Relaxed surfaces of BaFe2S4 (I4/m)

Miller indices refer to the conventional cell with roughly a = 7.7 Å, c = 5.3 Å. A slab's termination, or an adsorbate's site, needn't be the most stable one. Unless it was free, the lattice is the bulk crystal's, which may come from another functional.

A (100) slab (3 Ba, 6 Fe and 12 S atoms), relaxed in r2SCAN:
21
Lattice="5.3514 0 0 0 7.7516 0 0 0 26.5668" pbc="T T F"
S 0.001 4.91 7.877
S 2.677 2.31 8.434
Fe 1.341 3.877 9.298
Fe 4.012 3.877 9.298
Ba 5.347 7.714 9.645
S 2.676 5.402 10.254
S 0.001 2.974 10.858
S 2.676 0.902 11.761
S 0 6.205 12.418
Fe 1.341 0 13.283
Fe 4.01 0 13.283
Ba 2.673 3.876 13.283
S 0 1.546 14.149
S 2.676 6.849 14.806
S 0.001 4.777 15.709
S 2.676 2.349 16.313
Ba 5.347 0.038 16.922
Fe 1.341 3.875 17.269
Fe 4.012 3.875 17.268
S 2.677 5.441 18.133
S 0.001 2.842 18.69

A (310) slab (5 Ba, 10 Fe and 20 S atoms), relaxed in r2SCAN with the first 12 atoms held:
35
Lattice="5.3514 0 0 2.6757 12.2564 0 0 0 28.3215" pbc="T T F"
S 2.676 2.541 12.803
S 2.676 7.221 12.846
Ba 0 0 12.935
S 5.351 5.035 13.024
S 5.351 9.716 13.068
Fe 1.338 3.677 14.161
Fe 4.014 3.677 14.161
S 5.351 2.319 15.297
S 2.676 9.894 15.254
Ba 5.351 7.354 15.386
S 2.676 0.133 15.476
S 2.676 4.813 15.519
S 5.325 0.479 7.865
S 2.616 2.866 8.179
Fe 1.304 1.452 9.217
Fe 3.988 1.501 9.254
S 5.366 7.371 10.341
S 2.635 0.142 10.369
S 2.679 9.942 10.603
S 5.347 2.573 10.672
Ba 2.417 4.88 10.651
Fe 4.023 8.568 11.664
Fe 6.688 8.58 11.668
Fe 4.009 11.062 16.627
Fe 6.716 11.064 16.611
Ba 2.563 2.499 17.551
S 2.605 7.022 17.841
S 5.351 9.664 17.804
S 5.286 4.621 17.92
S 2.697 12.201 18.102
Fe 3.949 5.826 19.204
Fe 6.613 5.834 19.209
Ba 2.674 9.389 19.559
S 2.603 4.49 20.326
S 5.272 7.165 20.428

A (310) slab (5 Ba, 10 Fe and 20 S atoms, net moment 0.5 μB), relaxed in r2SCAN with the first 12 atoms held:
35
Lattice="5.3514 0 0 2.6757 12.2564 0 0 0 28.3215" pbc="T T F"
S 2.676 2.541 12.803
S 2.676 7.221 12.846
Ba 0 0 12.935
S 5.351 5.035 13.024
S 5.351 9.716 13.068
Fe 1.338 3.677 14.161
Fe 4.014 3.677 14.161
S 5.351 2.319 15.297
S 2.676 9.894 15.254
Ba 5.351 7.354 15.386
S 2.676 0.133 15.476
S 2.676 4.813 15.519
S 5.33 0.397 7.965
S 2.651 2.849 8.195
Fe 1.318 1.464 9.264
Fe 3.993 1.472 9.267
S 5.36 7.367 10.346
S 2.656 0.128 10.409
S 5.335 2.617 10.649
S 2.68 9.939 10.604
Ba 2.559 4.883 10.654
Fe 4.022 8.57 11.666
Fe 6.686 8.577 11.668
Fe 4.008 11.062 16.627
Fe 6.714 11.064 16.611
Ba 2.583 2.508 17.554
S 2.616 7.027 17.835
S 5.352 9.665 17.801
S 5.297 4.623 17.918
S 2.695 12.198 18.102
Fe 3.961 5.833 19.2
Fe 6.624 5.839 19.205
Ba 2.673 9.38 19.566
S 2.615 4.494 20.32
S 5.285 7.177 20.422

A (130) slab (5 Ba, 10 Fe and 20 S atoms, net moment 0.2 μB), relaxed in r2SCAN with the first 12 atoms held:
35
Lattice="5.3514 0 0 2.6757 12.2564 0 0 0 29.0532" pbc="T T F"
S 5.351 10.304 12.48
S 2.676 1.63 12.803
Ba 2.676 4.903 13.301
S 2.676 8.175 13.799
S 2.676 11.758 14.122
Fe 1.338 1.226 14.527
Fe 4.014 1.226 14.527
S 5.351 2.95 14.931
S 5.351 6.533 15.254
Ba 5.351 9.805 15.752
S 2.676 0.821 16.251
S 2.676 4.404 16.573
S 5.34 3.834 7.671
Ba 5.326 6.717 8.993
S 2.658 1.581 9.127
Fe 1.331 3.347 9.376
Fe 3.997 3.345 9.375
S 2.662 5.137 9.779
S 2.672 8.892 10.241
Ba 5.346 0.003 11.143
S 5.34 3.152 11.138
S 5.36 6.763 11.918
Fe 4.004 8.56 12.082
Fe 6.7 8.561 12.078
Fe 4.01 6.15 17.015
Fe 6.692 6.149 17.016
S 2.674 7.878 17.347
S 2.675 11.567 17.612
Ba 5.348 2.519 18.074
S 5.35 5.696 18.704
S 5.351 9.773 19.101
Fe 4.018 11.473 19.389
Fe 6.682 11.474 19.388
S 2.675 1.022 19.599
S 2.673 11.351 21.066
